Relaxed surfaces of Au2As3 (C2/m)

Miller indices refer to the conventional cell with roughly a = 6.2 Å, b = 15.0 Å, c = 5.1 Å, beta = 108.7°. A slab's termination, or an adsorbate's site, needn't be the most stable one. Unless it was free, the lattice is the bulk crystal's, which may come from another functional.

A (010) slab with CO2H added as an adsorbate (24 As, 16 Au, 1 C, 1 H and 2 O atoms), relaxed in RPBE with the first 22 atoms held:
44
Lattice="6.2828 0 0 -2.7988 9.7015 0 0 0 29.9832" pbc="T T F"
As 3.856 7.083 6.62
As 1.37 7.469 6.62
As 5.63 1.036 7.458
As 2.395 3.815 7.458
Au 4.594 4.946 7.908
Au 0.632 9.607 7.908
As 0.771 5.605 8.163
As -1.828 8.947 8.163
Au 2.486 2.294 9.448
Au 5.538 2.557 9.448
Au 1.009 7.098 10.136
Au -2.065 7.454 10.136
As 2.305 0.911 11.598
As -0.563 3.939 11.598
As 4.045 5.764 11.93
As 1.181 8.788 11.93
Au -0.001 0.055 11.995
Au 1.743 4.795 11.995
As 2.745 2.435 13.55
As 5.28 2.416 13.55
As -1.796 7.286 13.934
As 0.739 7.266 13.934
Au 1.74 4.88 15.492
Au -2.779 9.685 15.476
As 2.304 0.948 15.562
As -0.565 3.918 15.574
As 1.201 8.84 15.84
As 4.044 5.75 15.878
Au 5.521 2.238 17.386
Au 2.435 2.588 17.404
Au 4.191 7.121 18.01
Au 1.022 7.58 17.992
As 5.244 0.714 19.344
As 2.664 3.916 19.478
Au 2.766 0.094 19.596
Au -1.234 4.627 19.71
As 0.966 5.768 19.716
As -2.216 8.612 20.001
As 1.992 2.123 21.046
As -0.502 2.458 21.017
H 0.595 7.979 21.401
C 1.264 6.195 21.728
O 0.906 7.423 22.152
O 1.704 5.353 22.471

A (010) slab with CO2H added as an adsorbate (24 As, 16 Au, 1 C, 1 H and 2 O atoms), relaxed in RPBE with the first 22 atoms held:
44
Lattice="6.2828 0 0 -2.7988 9.7015 0 0 0 29.9832" pbc="T T F"
As 3.856 7.083 6.62
As 1.37 7.469 6.62
As 5.63 1.036 7.458
As 2.395 3.815 7.458
Au 4.594 4.946 7.908
Au 0.632 9.607 7.908
As 0.771 5.605 8.163
As -1.828 8.947 8.163
Au 2.486 2.294 9.448
Au 5.538 2.557 9.448
Au 1.009 7.098 10.136
Au -2.065 7.454 10.136
As 2.305 0.911 11.598
As -0.563 3.939 11.598
As 4.045 5.764 11.93
As 1.181 8.788 11.93
Au -0.001 0.055 11.995
Au 1.743 4.795 11.995
As 2.745 2.435 13.55
As 5.28 2.416 13.55
As -1.796 7.286 13.934
As 0.739 7.266 13.934
Au 1.72 4.865 15.475
Au 3.493 9.663 15.521
As 2.314 0.933 15.582
As -0.563 3.9 15.564
As 4.023 5.714 15.832
As 1.182 8.796 15.89
Au 5.606 2.271 17.417
Au 2.516 2.629 17.382
Au 4.198 7.046 17.941
Au 1.027 7.449 18.041
As 2.828 4.199 19.3
As 5.408 1.022 19.541
Au -0.984 4.82 19.557
As -1.94 8.864 19.652
Au 3.027 0.327 19.781
As 1.2 5.962 20.031
As 2.308 2.534 21.04
As -0.19 2.865 21.058
O -2.245 7.943 21.306
C -2.279 8.6 22.476
O 0.614 0.099 22.658
H 3.866 7.865 23.296

A (010) slab (24 As and 16 Au atoms), relaxed in RPBE with the first 22 atoms held:
40
Lattice="6.2828 0 0 -2.7988 9.7015 0 0 0 29.9832" pbc="T T F"
As 3.856 7.083 6.62
As 1.37 7.469 6.62
As 5.63 1.036 7.458
As 2.395 3.815 7.458
Au 4.594 4.946 7.908
Au 0.632 9.607 7.908
As 0.771 5.605 8.163
As -1.828 8.947 8.163
Au 2.486 2.294 9.448
Au 5.538 2.557 9.448
Au 1.009 7.098 10.136
Au -2.065 7.454 10.136
As 2.305 0.911 11.598
As -0.563 3.939 11.598
As 4.045 5.764 11.93
As 1.181 8.788 11.93
Au -0.001 0.055 11.995
Au 1.743 4.795 11.995
As 2.745 2.435 13.55
As 5.28 2.416 13.55
As -1.796 7.286 13.934
As 0.739 7.266 13.934
Au 1.736 4.907 15.492
Au 3.484 9.651 15.484
As 2.302 0.916 15.554
As -0.565 3.936 15.556
As 4.043 5.761 15.886
As 1.179 8.794 15.882
Au 2.472 2.608 17.346
Au 5.541 2.247 17.352
Au -2.059 7.147 18.031
Au 0.995 7.412 18.031
As 5.302 0.754 19.328
As 2.709 4.106 19.318
Au 2.838 0.095 19.576
Au -1.111 4.765 19.565
As 1.088 5.898 20.024
As -2.16 8.661 20.025
As 2.108 2.241 20.86
As -0.38 2.628 20.857
